Relaxed structures from a DFT study of these cases:
- tetrakis(dimethylamido)hafnium adsorbed on a full inhibitor layer of butanethiol (bound by BuSH + OH* → C4H9S* + H2O; 3.1 per nm²) on amorphous Ta2O5 with 4.7 OH per nm²
- the reaction O-H* + Hf(NMe2)4 → O-Hf(NMe2)3* + HNMe2 (Hf(NMe2)4 = tetrakis(dimethylamido)hafnium) at a full inhibitor layer of butanethiol (bound by BuSH + OH* → C4H9S* + H2O; 3.1 per nm²) on amorphous Ta2O5 with 4.7 OH per nm²
- the reaction [C4H9S]* + Hf(NMe2)4 → NMe2* + [C4H9S]Hf(NMe2)3 (Hf(NMe2)4 = tetrakis(dimethylamido)hafnium) at a full inhibitor layer of butanethiol (bound by BuSH + OH* → C4H9S* + H2O; 3.1 per nm²) on amorphous Ta2O5 with 4.7 OH per nm²
- tetrakis(dimethylamido)hafnium adsorbed on a full inhibitor layer of butanethiol (bound by BuSH + OH* → C4H9S* + H2O; 3.1 per nm²), less one molecule per cell, on amorphous Ta2O5 with 4.7 OH per nm²
- the reaction O-H* + Hf(NMe2)4 → O-Hf(NMe2)3* + HNMe2 (Hf(NMe2)4 = tetrakis(dimethylamido)hafnium) at a full inhibitor layer of butanethiol (bound by BuSH + OH* → C4H9S* + H2O; 3.1 per nm²), less one molecule per cell, on amorphous Ta2O5 with 4.7 OH per nm²
- the reaction [C4H9S]* + Hf(NMe2)4 → NMe2* + [C4H9S]Hf(NMe2)3 (Hf(NMe2)4 = tetrakis(dimethylamido)hafnium) at a full inhibitor layer of butanethiol (bound by BuSH + OH* → C4H9S* + H2O; 3.1 per nm²), less one molecule per cell, on amorphous Ta2O5 with 4.7 OH per nm²

They can include metastable forms and reference structures, such as a clean host or a free molecule. Learned potentials proposed many of the starting structures, and made any amorphous part.

A molecule (C10H27HfN3S), relaxed in r2SCAN+rVV10:
42
C10H27HfN3S
C -1.124 -3.078 -0.989
C -0.669 -2.667 -2.384
C 0.848 -2.659 -2.554
C 1.597 -1.724 -1.613
S 1.182 0.046 -1.902
H -0.671 -4.026 -0.685
H -0.862 -2.322 -0.246
H -2.208 -3.202 -0.948
H -1.056 -1.672 -2.618
H -1.094 -3.352 -3.123
H 1.233 -3.673 -2.388
H 1.096 -2.39 -3.585
H 2.672 -1.819 -1.773
H 1.407 -1.994 -0.573
Hf 0.254 0.893 0.214
C -0.866 3.842 -0.15
N 0.208 2.88 -0.06
C 1.519 3.482 -0.235
H -0.87 4.349 -1.125
H -1.829 3.347 -0.018
H -0.775 4.619 0.622
H 2.306 2.718 -0.186
H 1.731 4.23 0.541
H 1.611 3.97 -1.214
C -2.246 -0.404 1.652
N -1.634 0.235 0.51
C -2.552 0.35 -0.609
H -3.121 0.16 2.004
H -1.538 -0.469 2.481
H -2.589 -1.421 1.412
H -2.062 0.818 -1.469
H -2.914 -0.635 -0.938
H -3.43 0.959 -0.349
C 1.373 -1.003 2.182
N 1.364 0.404 1.83
C 2.225 1.187 2.685
H 0.68 -1.57 1.548
H 2.369 -1.453 2.065
H 1.054 -1.162 3.222
H 2.187 2.241 2.405
H 1.922 1.109 3.739
H 3.271 0.855 2.622

A slab (C20H60HfN4O63S3Ta24), relaxed in r2SCAN+rVV10 with the first 49 atoms held:
175
Lattice="11.1278 0 0 -0.443 11.4116 0 0 0 30" pbc="T T F"
H 3.724 9.519 6
H 2.882 7.387 6.176
O 2.842 9.295 6.318
O 2.924 6.495 6.567
H 0.595 9.244 6.573
H 1.854 0.684 7.546
O 0.745 9.534 7.479
H 6.773 5.905 7.679
O 9.882 7.999 7.74
O 7.698 6.181 7.752
O 4.599 10.291 7.785
O 2.536 0.328 8.125
O 4.84 5.154 8.054
Ta 2.679 9.712 8.248
Ta 3.183 6.081 8.387
O 7.596 0.341 8.471
O 9.711 10.951 8.577
H 5.228 4.593 8.747
O 1.61 5.16 8.701
O 10.525 2.332 8.774
O 10.202 5.142 8.752
Ta 9.133 6.652 8.841
O 3.209 7.957 8.753
Ta 5.841 0.005 9.033
O 1.934 2.64 8.963
Ta 10.502 9.309 9.037
O 4.866 1.625 9.154
Ta 9.224 1.087 9.33
Ta 0.371 3.85 9.551
O 7.918 2.576 9.663
O 1.227 9.525 9.707
Ta 3.028 1.444 9.814
O 8.508 8.423 9.819
O 3.427 10.754 9.916
O -0.254 7.551 10.129
O 3.652 5.793 10.381
O 8.093 5.995 10.474
O 5.946 4.169 10.618
O 5.814 10.594 10.649
Ta 7.89 4.029 10.814
O 9.86 3.814 10.904
O 9.649 0.663 11.041
O 5.704 8.032 10.97
O 10.435 9.963 11.014
O 1.763 1.004 11.234
O 3.557 2.826 11.165
O 1.224 3.877 11.188
Ta 7.494 7.897 11.373
O 2.809 8.551 11.393
Ta 4.327 4.612 11.558
Ta 0.804 8.429 11.56
Ta 4.366 9.515 11.55
Ta -0.222 11.407 12.227
O 1.312 6.799 12.495
O 7.663 9.402 12.49
O 3.789 11.162 12.496
O -0.057 2.036 12.595
O 7.989 3.48 12.572
Ta 1.936 2.734 12.703
O 10.222 8.057 12.713
O 1.009 9.987 12.709
O 2.901 4.621 12.941
O 5.364 5.53 12.893
Ta 9.975 3.582 13.026
O 9.913 5.413 13.03
O 7.675 6.829 13.037
O 4.825 8.926 13.284
O 3.6 2.283 13.579
O 9.712 11.012 13.669
O 1.642 0.881 13.775
O 0.781 3.942 13.864
Ta 3.5 0.391 14.047
O 7.384 0.269 14.142
Ta 1.726 5.811 14.08
Ta 9.612 7.04 14.111
Ta 8.129 10.2 14.181
Ta 6.472 5.89 14.368
O 2.925 7.233 14.592
O 9.315 3.214 14.788
O 0.123 6.614 14.925
O 8.701 8.533 15
O 3.041 10.094 14.975
Ta 4.151 8.552 15.056
O 6.343 4.192 15.176
O 8.329 5.717 15.238
O 4.941 0.855 15.313
O 5.564 7.109 15.374
O 6.054 9.69 15.436
H 3.381 2.721 15.753
H 1.619 2.834 15.841
Ta 6.647 0.473 15.948
Ta 8.053 3.854 16.071
O 8.185 10.99 16.147
S 2.736 4.943 16.21
H 6.388 9.203 16.202
C 2.551 3.125 16.329
H 10.942 4.661 16.269
O 7.343 2.15 16.519
H 10.813 2.213 16.524
H 8.447 10.434 16.886
H 3.269 0.582 17.138
H 1.522 0.766 17.122
C 10.587 4.7 17.3
C 10.302 2.315 17.487
H 10.135 5.688 17.46
S 3.689 8.875 17.466
H 9.582 1.502 17.556
N 9.614 3.618 17.584
C 2.428 1.02 17.687
C 2.606 2.539 17.729
O 5.745 11.199 17.652
H 5.092 10.462 17.766
H 0.338 4.614 17.943
H 4.888 4.4 17.997
S 7.146 5.155 18.073
H 3.574 2.759 18.183
H 11.035 2.217 18.292
H 1.849 2.995 18.377
H 5.448 7.489 18.404
H 3.863 6.718 18.475
H 5.948 3.111 18.598
C 4.393 7.659 18.635
C 5.706 4.173 18.683
H 7.96 1.529 18.866
H 1.896 10.709 18.998
C 2.364 0.385 19.069
H 1.479 0.716 19.616
H 7.708 7.187 19.562
H 3.241 0.661 19.663
Hf 9.053 4.139 19.733
H 4.623 10.265 19.804
C 7.784 1.407 19.937
H 1.69 4.894 19.926
H 6.716 1.174 20.048
H 0.286 5.969 19.988
C 5.373 4.548 20.119
H 4.979 5.565 20.14
C 4.214 8.167 20.064
H 6.048 9.289 20.095
H 3.446 3.581 20.189
H 8.348 0.526 20.277
H 3.148 8.338 20.256
N -0.152 3.956 20.435
C 5.002 9.429 20.395
C 0.746 5.095 20.457
C 8.055 7.111 20.591
H 4.769 2.579 20.746
N 8.146 2.605 20.671
H 6.288 4.559 20.72
C 4.371 3.601 20.77
N 8.715 5.847 20.839
H 4.526 7.372 20.751
H 8.731 7.957 20.792
H 1.391 2.57 20.866
H 10.87 1.988 21.161
C 0.391 2.865 21.215
H 7.18 7.244 21.249
H 1.009 5.375 21.489
C 4.931 9.79 21.872
C 7.801 2.492 22.071
H 5.499 10.698 22.086
H 6.725 2.303 22.202
C 4.06 4.009 22.203
H 3.62 5.009 22.234
C 9.209 5.849 22.209
H 3.897 9.964 22.182
H 0.499 3.144 22.277
H 9.757 4.932 22.438
H 9.888 6.696 22.389
H 8.337 1.658 22.548
H 5.334 8.99 22.497
H 8.049 3.407 22.611
H 3.354 3.321 22.672
H 4.968 4.029 22.812
H 8.382 5.942 22.93

A slab (C20H60HfN4O63S3Ta24), relaxed in r2SCAN+rVV10 with the first 49 atoms held:
175
Lattice="11.1278 0 0 -0.443 11.4116 0 0 0 30" pbc="T T F"
H 3.724 9.519 6
H 2.882 7.387 6.176
O 2.842 9.295 6.318
O 2.924 6.495 6.567
H 0.595 9.244 6.573
H 1.854 0.684 7.546
O 0.745 9.534 7.479
H 6.773 5.905 7.679
O 9.882 7.999 7.74
O 7.698 6.181 7.752
O 4.599 10.291 7.785
O 2.536 0.328 8.125
O 4.84 5.154 8.054
Ta 2.679 9.712 8.248
Ta 3.183 6.081 8.387
O 7.596 0.341 8.471
O 9.711 10.951 8.577
H 5.228 4.593 8.747
O 1.61 5.16 8.701
O 10.525 2.332 8.774
O 10.202 5.142 8.752
Ta 9.133 6.652 8.841
O 3.209 7.957 8.753
Ta 5.841 0.005 9.033
O 1.934 2.64 8.963
Ta 10.502 9.309 9.037
O 4.866 1.625 9.154
Ta 9.224 1.087 9.33
Ta 0.371 3.85 9.551
O 7.918 2.576 9.663
O 1.227 9.525 9.707
Ta 3.028 1.444 9.814
O 8.508 8.423 9.819
O 3.427 10.754 9.916
O -0.254 7.551 10.129
O 3.652 5.793 10.381
O 8.093 5.995 10.474
O 5.946 4.169 10.618
O 5.814 10.594 10.649
Ta 7.89 4.029 10.814
O 9.86 3.814 10.904
O 9.649 0.663 11.041
O 5.704 8.032 10.97
O 10.435 9.963 11.014
O 1.763 1.004 11.234
O 3.557 2.826 11.165
O 1.224 3.877 11.188
Ta 7.494 7.897 11.373
O 2.809 8.551 11.393
Ta 4.328 4.615 11.557
Ta 0.806 8.426 11.559
Ta 4.367 9.516 11.554
Ta -0.222 11.403 12.229
O 1.311 6.791 12.487
O 7.659 9.398 12.498
O 3.789 11.163 12.501
O -0.057 2.03 12.597
O 7.984 3.468 12.566
Ta 1.937 2.731 12.698
O 10.22 8.05 12.71
O 1.003 9.981 12.713
O 2.9 4.617 12.932
O 5.358 5.554 12.883
Ta 9.966 3.567 13.031
O 7.68 6.826 13.039
O 9.901 5.401 13.054
O 4.83 8.934 13.288
O 3.605 2.283 13.577
O 9.703 11.012 13.67
O 1.647 0.877 13.774
O 0.78 3.939 13.854
Ta 3.504 0.397 14.052
Ta 1.733 5.809 14.076
Ta 9.618 7.039 14.113
O 7.373 0.264 14.174
Ta 8.124 10.201 14.191
Ta 6.474 5.895 14.356
O 2.934 7.22 14.583
O 9.289 3.187 14.782
O 0.134 6.625 14.923
O 8.701 8.533 15.001
O 3.027 10.09 14.975
O 6.358 4.165 15.102
Ta 4.142 8.557 15.06
O 4.938 0.846 15.336
O 8.326 5.723 15.266
O 5.56 7.105 15.366
O 6.032 9.687 15.469
H 3.358 2.645 15.744
H 1.598 2.811 15.822
Ta 6.641 0.466 15.984
H -0.076 4.262 16.018
Ta 8.026 3.851 16.066
S 2.794 4.891 16.169
H 6.368 9.197 16.232
O 8.174 10.978 16.167
C 2.537 3.079 16.312
O 7.33 2.152 16.549
H 10.512 1.918 16.735
H 8.461 10.427 16.902
C 10.784 4.534 17.037
H 10.513 5.595 17.031
H 3.126 0.502 17.11
H 1.391 0.765 17.149
N 9.667 3.7 17.536
H 8.803 7.178 17.496
S 3.655 8.798 17.467
C 2.324 0.983 17.682
C 10.14 2.309 17.69
C 2.568 2.493 17.714
H 0.539 4.418 17.663
O 5.72 11.212 17.698
H 4.857 6.744 17.847
H 5.066 10.486 17.824
H 10.244 8.118 17.93
H 9.322 1.666 18.013
H 4.918 4.079 17.992
S 7.039 5.124 18.038
H 3.544 2.669 18.167
C 9.294 7.712 18.315
H 10.947 2.263 18.427
H 1.831 2.975 18.364
C 4.509 7.547 18.494
H 6.353 8.636 18.606
H 8.646 8.569 18.566
H 6.11 2.98 18.706
C 5.737 4.006 18.71
H 1.699 10.697 19.024
C 2.285 0.366 19.075
H 0.969 6.251 19.226
H 3.738 7.137 19.154
C 5.65 8.153 19.297
Hf 9.367 4.826 19.446
H 2.119 4.935 19.46
N 9.501 6.861 19.468
H 3.224 0.552 19.604
H 1.476 0.793 19.675
H 8.109 2.232 19.827
H 6.219 7.344 19.77
C 1.264 5.459 19.916
H 4.54 9.899 19.907
C 5.306 4.428 20.107
H 4.779 5.385 20.056
H 3.487 3.276 20.209
N 0.151 4.569 20.195
H -0.182 8.169 20.296
H 6.959 10.422 20.26
C 5.209 9.157 20.355
C 10.038 7.617 20.582
H 6.197 4.587 20.721
H 4.898 2.414 20.766
H 1.402 2.964 20.796
C 4.408 3.394 20.782
H 1.633 5.934 20.839
C 8.078 2.544 20.879
N 8.49 3.924 21.025
H 9.313 8.355 20.954
C 6.389 9.863 21.008
H 4.615 8.632 21.113
H 7.049 2.385 21.226
C 0.55 3.56 21.155
H 8.724 1.855 21.447
H 10.857 2.872 21.363
H 10.303 6.951 21.407
H 7.066 9.144 21.478
H 6.065 10.569 21.775
H 0.865 4.012 22.11
C 4.064 3.786 22.212
H 3.536 4.742 22.234
C 8.445 4.374 22.396
H 8.773 5.413 22.469
H 3.421 3.042 22.685
H 4.965 3.89 22.821
H 7.426 4.317 22.807
H 9.092 3.765 23.044

A slab (C12H36O63S3Ta24), relaxed in r2SCAN+rVV10 with the first 49 atoms held:
138
Lattice="11.1278 0 0 -0.443 11.4116 0 0 0 30" pbc="T T F"
H 3.724 9.519 6
H 2.882 7.387 6.176
O 2.842 9.295 6.318
O 2.924 6.495 6.567
H 0.595 9.244 6.573
H 1.854 0.684 7.546
O 0.745 9.534 7.479
H 6.773 5.905 7.679
O 9.882 7.999 7.74
O 7.698 6.181 7.752
O 4.599 10.291 7.785
O 2.536 0.328 8.125
O 4.84 5.154 8.054
Ta 2.679 9.712 8.248
Ta 3.183 6.081 8.387
O 7.596 0.341 8.471
O 9.711 10.951 8.577
H 5.228 4.593 8.747
O 1.61 5.16 8.701
O 10.525 2.332 8.774
O 10.202 5.142 8.752
Ta 9.133 6.652 8.841
O 3.209 7.957 8.753
Ta 5.841 0.005 9.033
O 1.934 2.64 8.963
Ta 10.502 9.309 9.037
O 4.866 1.625 9.154
Ta 9.224 1.087 9.33
Ta 0.371 3.85 9.551
O 7.918 2.576 9.663
O 1.227 9.525 9.707
Ta 3.028 1.444 9.814
O 8.508 8.423 9.819
O 3.427 10.754 9.916
O -0.254 7.551 10.129
O 3.652 5.793 10.381
O 8.093 5.995 10.474
O 5.946 4.169 10.618
O 5.814 10.594 10.649
Ta 7.89 4.029 10.814
O 9.86 3.814 10.904
O 9.649 0.663 11.041
O 5.704 8.032 10.97
O 10.435 9.963 11.014
O 1.763 1.004 11.234
O 3.557 2.826 11.165
O 1.224 3.877 11.188
Ta 7.494 7.897 11.373
O 2.809 8.551 11.393
Ta 4.315 4.607 11.555
Ta 0.804 8.424 11.565
Ta 4.364 9.516 11.559
Ta -0.219 11.4 12.228
O 1.313 6.814 12.509
O 7.66 9.399 12.485
O 3.788 11.167 12.524
O -0.045 2.035 12.583
O 8.01 3.517 12.595
Ta 1.948 2.726 12.708
O 10.225 8.071 12.719
O 1.013 9.987 12.71
O 2.9 4.622 12.93
O 5.374 5.489 12.895
Ta 10.019 3.601 12.993
O 9.958 5.429 13.006
O 7.689 6.825 13.018
O 4.816 8.926 13.287
O 3.59 2.294 13.64
O 9.705 11.013 13.661
O 1.645 0.876 13.775
O 0.795 3.932 13.858
O 7.359 0.248 14.137
Ta 3.502 0.397 14.077
Ta 1.709 5.803 14.102
Ta 9.623 7.045 14.114
Ta 8.124 10.2 14.18
Ta 6.486 5.902 14.335
O 2.947 7.204 14.597
O 9.417 3.202 14.803
O 0.111 6.598 14.95
O 8.686 8.52 14.991
O 3.014 10.086 15.036
Ta 4.128 8.565 15.063
O 8.339 5.693 15.17
O 6.324 4.259 15.302
O 5.602 7.139 15.303
O 4.916 0.843 15.363
O 6.035 9.693 15.428
H 2.06 2.659 15.719
Ta 8.069 3.815 15.94
Ta 6.639 0.436 15.958
O 8.183 10.968 16.131
S 2.678 4.945 16.193
H 6.357 9.196 16.193
O 7.378 2.111 16.42
C 2.025 3.289 16.608
H 0.974 3.382 16.893
H 8.468 10.426 16.873
H 2.618 0.595 17.143
H 3.896 2.67 17.46
H 4.887 6.384 17.499
S 3.937 8.59 17.533
H 6.842 8.103 17.576
C 2.834 2.656 17.728
O 5.778 11.179 17.683
H 5.203 10.401 17.859
C 2.405 1.222 18.019
H 1.32 1.184 18.166
S 8.63 4.4 18.152
C 4.965 7.218 18.194
H 6.22 4.054 18.337
C 6.41 7.612 18.459
H 2.73 3.264 18.634
H 7.009 6.7 18.57
H 7.14 2.648 18.898
C 7.08 3.737 18.935
H 8.216 9.732 18.967
H 4.201 0.697 19.11
H 4.479 6.916 19.126
C 3.118 0.639 19.233
H 2.414 11.003 19.388
C 6.599 8.493 19.687
H 5.88 9.318 19.668
H 8.755 8.244 19.753
C 8.012 9.044 19.793
H 2.853 1.194 20.138
H 4.805 4.037 20.377
C 6.945 4.24 20.361
H 6.954 5.334 20.377
H 6.359 7.902 20.579
H 8.161 9.602 20.718
H 7.809 3.913 20.948
H 5.655 2.637 20.995
C 5.655 3.731 20.997
C 5.474 4.255 22.416
H 5.44 5.347 22.424
H 4.547 3.89 22.861
H 6.299 3.943 23.059
